Relaxed point defects in Mg2ZrN2 (P-3m1)

Each is one defect in a periodic cell, named by the atoms that it adds and removes. Nearby atoms may have rearranged, and its site needn't be the most stable one. Unless it was free, the lattice is the bulk crystal's, which may come from another functional.

One N vacancy (Mg24N23Zr12), relaxed in r2SCAN+rVV10:
59
Lattice="6.3794 0 -7.7171 -3.1897 5.5247 -7.7171 3.1897 5.5247 7.7171" pbc="T T T"
Mg 1.538 6.414 -10.302
Mg 4.84 6.412 -10.302
Mg 3.19 3.697 -10.242
N 1.601 4.611 -8.992
N 4.777 4.61 -8.99
Zr 4.785 2.757 -7.715
Zr 0.005 5.528 -7.715
Zr 3.189 5.485 -7.702
Zr 6.374 5.527 -7.715
Zr 4.819 8.306 -7.702
N 4.786 0.925 -6.436
N -0.002 3.68 -6.436
N 3.189 3.697 -6.421
N 6.382 3.68 -6.436
N -1.599 6.445 -6.436
N 1.579 6.436 -6.434
N 4.8 6.436 -6.434
N 3.19 9.226 -6.434
N 6.367 9.2 -6.421
Mg 3.185 1.846 -5.195
Mg 6.379 1.842 -5.177
Mg -1.596 4.597 -5.195
Mg 1.586 4.605 -5.188
Mg 4.79 4.609 -5.194
Mg 0.001 7.359 -5.194
Mg 3.19 7.366 -5.225
Mg 6.383 7.358 -5.188
Mg 4.778 10.131 -5.194
Mg 6.381 3.748 -2.585
Mg 1.586 0.917 -2.521
Mg 0.007 3.677 -2.521
Mg 3.202 3.676 -2.525
Mg 1.606 6.442 -2.524
Mg 4.782 6.457 -2.524
Mg 7.976 6.455 -2.521
Mg -0.012 9.201 -2.525
Mg 3.181 9.2 -2.524
N 0 1.842 -1.277
N 3.199 1.845 -1.273
N 1.596 4.603 -1.283
N 4.787 4.595 -1.275
N 7.972 4.594 -1.273
N -0.009 7.368 -1.275
N 3.19 7.366 -1.28
N 6.379 7.368 -1.283
N 1.594 10.128 -1.283
Zr 0.004 0.003 0.002
Zr 1.59 2.765 0.002
Zr 4.751 2.783 0.015
Zr 3.187 5.527 0
Zr 6.38 5.519 0.002
Zr 1.599 8.288 0
Zr 4.784 8.283 0
N 3.202 3.676 1.296
N 1.599 6.445 1.281
N 4.783 6.449 1.281
Mg 1.601 4.606 2.522
Mg 4.79 4.611 2.529
Mg 3.19 7.366 2.526
